Relaxed structures: In0.5625Ga0.4375As/In0.875Al0.125As on InAs(001)

Each layer is strained to the substrate's lattice, and an alloy is one quasirandom cell.

A superlattice of the two layers (Al3As48Ga11In34), relaxed in r2SCAN:
96
Lattice="8.6069 0 0 0 8.6069 0 0 0 34.9889" pbc="T T T"
Ga 4.314 4.318 0.742
In 8.59 4.314 0.703
In 8.588 8.591 0.728
In 4.316 8.596 0.778
As 2.236 4.383 2.102
As 6.367 4.301 2.163
As 6.463 0.013 2.316
As 2.137 8.515 2.255
Ga 2.167 6.394 3.542
Ga 6.437 6.407 3.543
In 2.16 2.201 3.603
Ga 6.436 2.214 3.576
As 8.602 6.35 4.85
As 4.306 6.364 4.875
As 4.417 2.247 5
As 8.486 2.258 4.976
Ga 4.342 4.346 6.325
Ga 8.564 4.346 6.315
In 8.562 8.568 6.346
In 4.341 8.57 6.351
As 2.148 4.31 7.586
As 6.457 4.414 7.709
As 2.157 0.01 7.793
As 6.442 8.503 7.913
In 2.17 2.224 9.217
In 6.443 2.214 9.228
In 2.167 6.399 9.205
Ga 6.443 6.398 9.213
As 8.499 6.438 10.587
As 0.006 2.157 10.713
As 4.414 6.34 10.651
As 4.305 2.273 10.776
Ga 4.351 4.35 12.143
In 4.344 8.569 12.113
In 8.571 4.342 12.159
In 8.562 8.559 12.165
As 2.26 4.424 13.496
As 6.357 4.309 13.625
As 2.175 8.489 13.601
As 6.425 8.605 13.729
In 2.197 2.187 14.93
Ga 6.408 2.188 14.994
Ga 2.2 6.419 14.961
Ga 6.413 6.423 14.995
As 0.01 6.429 16.226
As 8.52 2.171 16.284
As 4.388 2.249 16.434
As 4.298 6.356 16.373
Al 4.319 4.314 17.818
In 8.597 4.317 17.802
In 4.315 8.591 17.816
In 8.594 8.589 17.753
As 2.251 4.289 19.213
As 6.36 4.318 19.231
As 2.134 0.015 19.287
As 6.472 8.595 19.305
In 2.165 2.169 20.812
In 6.445 2.17 20.776
In 2.164 6.438 20.759
In 6.444 6.438 20.794
As 4.325 2.148 22.338
As 8.588 2.159 22.317
As 0.008 6.445 22.28
As 4.296 6.457 22.301
In 4.327 4.322 23.831
In 8.584 4.321 23.826
In 4.325 8.587 23.839
In 8.583 8.585 23.833
As 2.159 -0.001 25.326
As 2.149 4.302 25.3
As 6.458 4.406 25.393
As 6.445 8.501 25.417
In 2.171 2.165 26.821
In 6.441 2.163 26.818
In 2.168 6.44 26.823
Al 6.442 6.438 26.821
As 8.505 6.463 28.208
As 0.002 2.138 28.299
As 4.408 6.354 28.275
As 4.306 2.248 28.364
Al 4.323 4.32 29.729
In 8.59 4.323 29.748
In 4.322 8.584 29.737
In 8.587 8.581 29.791
As 2.262 4.325 31.129
As 6.345 4.295 31.164
As 6.428 0.008 31.297
As 2.178 8.589 31.26
In 2.201 2.192 32.713
In 2.203 6.415 32.747
In 6.407 6.414 32.727
In 6.407 2.193 32.766
As 0.014 2.154 34.199
As 8.595 6.448 34.177
As 4.289 2.248 34.347
As 4.32 6.36 34.328
